Relaxed surfaces of MnFe3B4 (Pm)

Miller indices refer to the conventional cell with roughly a = 4.1 Å, b = 3.0 Å, c = 5.5 Å, beta = 90.2°. A slab's termination, or an adsorbate's site, needn't be the most stable one. Unless it was free, the lattice is the bulk crystal's, which may come from another functional.

A (012) slab (24 B, 18 Fe and 6 Mn atoms, net moment 51 μB), relaxed in r2SCAN with the first 16 atoms held:
48
Lattice="4.0939 0 0 -0.0218 8.036 0 0 0 25.0335" pbc="T T F"
B 0.036 3.753 11.15
B 2.996 7.778 11.158
Fe 3.049 1.882 11.297
Mn 0.006 5.911 11.309
Fe 0.996 0.274 11.724
Fe 2.053 4.288 11.72
B 0.967 2.418 11.868
B 2.067 6.446 11.878
B 0.036 1.619 13.155
B 2.996 5.644 13.163
Mn 0.006 3.777 13.314
Fe 3.028 7.784 13.302
Fe 2.053 2.154 13.725
Fe 0.974 6.176 13.729
B 0.967 0.284 13.873
B 2.067 4.312 13.883
B 3.083 4.057 7.196
B 4.052 8.004 7.177
Mn 0.05 2.108 7.293
Fe 3.034 6.123 7.447
B 2.11 2.697 7.691
B 0.975 6.688 7.657
Fe 2.058 0.497 7.762
Fe 1.018 4.537 7.762
B 2.985 1.881 9.103
B 0.081 5.883 9.127
Mn 0.033 0.01 9.322
Fe 3.041 4.01 9.334
Fe 0.997 2.404 9.71
Fe 2.048 6.418 9.708
B 2.084 0.554 9.881
B 0.982 4.549 9.879
B 3.009 3.501 15.154
B 0.006 7.513 15.156
Mn 0 1.637 15.335
Fe 3.029 5.646 15.332
Fe 2.064 0.017 15.682
Fe 0.97 4.043 15.695
B 2.107 2.173 15.917
B 0.904 6.179 15.907
Fe 3.064 3.54 17.287
Mn 4.064 7.562 17.302
B 3.017 1.374 17.402
B 0.04 5.381 17.388
Fe 0.979 1.932 17.583
Fe 2.068 5.941 17.601
B 2.019 0.023 17.844
B 1.031 4.022 17.828
